Relaxed surfaces of MgBe2Te3 (Cmc21)

Miller indices refer to the conventional cell with roughly a = 12.6 Å, b = 7.3 Å, c = 6.8 Å. A slab's termination, or an adsorbate's site, needn't be the most stable one. Unless it was free, the lattice is the bulk crystal's, which may come from another functional.

A (100) slab (8 Be, 4 Mg and 12 Te atoms), relaxed in r2SCAN+rVV10:
24
Lattice="6.7967 0 0 0 7.2337 0 0 0 25.1987" pbc="T T F"
Te 5.838 2.49 7.029
Te 2.44 4.744 7.029
Be 3.64 2.874 7.809
Be 0.241 4.36 7.809
Mg 6.707 1.293 9.362
Mg 3.309 5.94 9.362
Te 2.703 1.44 9.489
Te 6.101 5.793 9.489
Be 3.368 2.454 11.646
Be 6.766 4.78 11.646
Te 5.835 2.509 11.737
Te 2.437 4.725 11.737
Te 2.437 1.108 13.461
Te 5.835 6.126 13.461
Be 6.766 1.163 13.552
Be 3.368 6.071 13.552
Te 6.101 2.177 15.71
Te 2.703 5.057 15.71
Mg 3.309 2.324 15.837
Mg 6.707 4.91 15.837
Be 0.241 0.743 17.39
Be 3.64 6.491 17.39
Te 2.44 1.127 18.17
Te 5.838 6.106 18.17

A (110) slab (8 Be, 4 Mg and 12 Te atoms), relaxed in r2SCAN+rVV10 with the first 8 atoms held:
24
Lattice="6.7967 0 0 0 7.2351 0 0 0 25.1868" pbc="T T F"
Te 2.474 3.982 11.519
Be 0.013 4.146 11.549
Mg 3.377 6.615 11.572
Te 6.146 6.505 11.762
Te 5.872 2.882 13.425
Be 3.411 2.99 13.552
Be 0.013 0.634 13.698
Te 2.474 0.742 13.825
Te 5.901 6.553 7.036
Te 2.495 4.311 7.464
Be 3.697 6.312 7.839
Be 0.205 4.687 7.939
Te 2.741 0.759 9.228
Mg 6.757 0.577 9.343
Be 3.402 3.142 9.398
Te 5.877 3.232 9.463
Te 2.752 4.351 15.486
Te 5.862 6.866 15.74
Mg 6.771 4.202 15.761
Be 3.361 6.74 15.761
Be 0.281 0.969 17.329
Mg 3.708 2.588 17.399
Te 2.454 0.236 17.898
Te 6.267 2.996 18.206

A (310) slab (12 Be, 6 Mg and 18 Te atoms), relaxed in r2SCAN+rVV10:
36
Lattice="6.7967 0 0 0 12.5299 0 0 0 23.0325" pbc="T T F"
Te 2.892 7.551 6.948
Te 2.476 2.919 7.031
Te 2.465 11.498 7.421
Mg 0.36 7.4 7.756
Be 0.323 3.009 7.869
Be 0.217 11.554 7.994
Te 5.799 1.052 8.231
Be 3.264 1.06 8.391
Mg 3.26 5.202 8.381
Be 3.276 9.441 8.454
Te 6.073 5.016 8.636
Te 5.794 9.611 8.647
Te 2.669 1.269 10.785
Te 2.408 9.185 10.767
Mg 6.691 1.089 10.924
Be 6.743 9.323 10.928
Be 6.748 5.231 11.025
Te 2.422 5.24 11.092
Te 5.82 7.296 11.941
Be 3.35 7.306 12.007
Be 3.345 3.214 12.105
Mg 3.292 11.447 12.109
Te 6.067 11.268 12.248
Te 5.807 3.351 12.266
Te 2.396 2.925 14.386
Te 2.674 7.52 14.396
Be 6.674 3.096 14.579
Be 6.663 11.476 14.641
Mg 6.659 7.334 14.652
Te 2.4 11.484 14.802
Be 3.616 0.982 15.039
Be 3.721 9.528 15.164
Mg 3.758 5.136 15.276
Te 5.863 1.038 15.612
Te 5.874 9.617 16.001
Te 6.29 4.985 16.085

A (010) slab (12 Be, 6 Mg and 18 Te atoms), relaxed in r2SCAN+rVV10:
36
Lattice="6.7967 0 0 0 12.5323 0 0 0 22.9698" pbc="T T F"
Te 5.871 2.335 7.021
Te 5.871 10.198 7.021
Te 6.285 6.266 7.284
Be 3.717 2.1 7.822
Mg 3.671 6.266 7.831
Be 3.717 10.432 7.822
Te 2.645 0 8.173
Mg 6.608 0 8.298
Be 6.679 4.148 8.446
Be 6.679 8.384 8.446
Te 2.409 3.947 8.602
Te 2.409 8.585 8.602
Te 5.811 3.98 10.761
Te 5.811 8.552 10.761
Mg 3.299 0 10.934
Be 3.349 4.125 10.891
Be 3.349 8.408 10.891
Te 6.078 0 11.069
Te 2.68 6.266 11.901
Mg 6.697 6.266 12.036
Be 6.748 2.142 12.079
Be 6.748 10.391 12.079
Te 2.413 2.286 12.209
Te 2.413 10.246 12.209
Te 5.808 2.319 14.368
Te 5.808 10.213 14.368
Be 3.281 2.118 14.524
Be 3.281 10.414 14.524
Mg 3.21 6.266 14.671
Te 6.043 6.266 14.797
Mg 0.273 0 15.139
Be 0.319 4.166 15.147
Be 0.319 8.366 15.147
Te 2.887 0 15.685
Te 2.473 3.932 15.949
Te 2.473 8.601 15.949
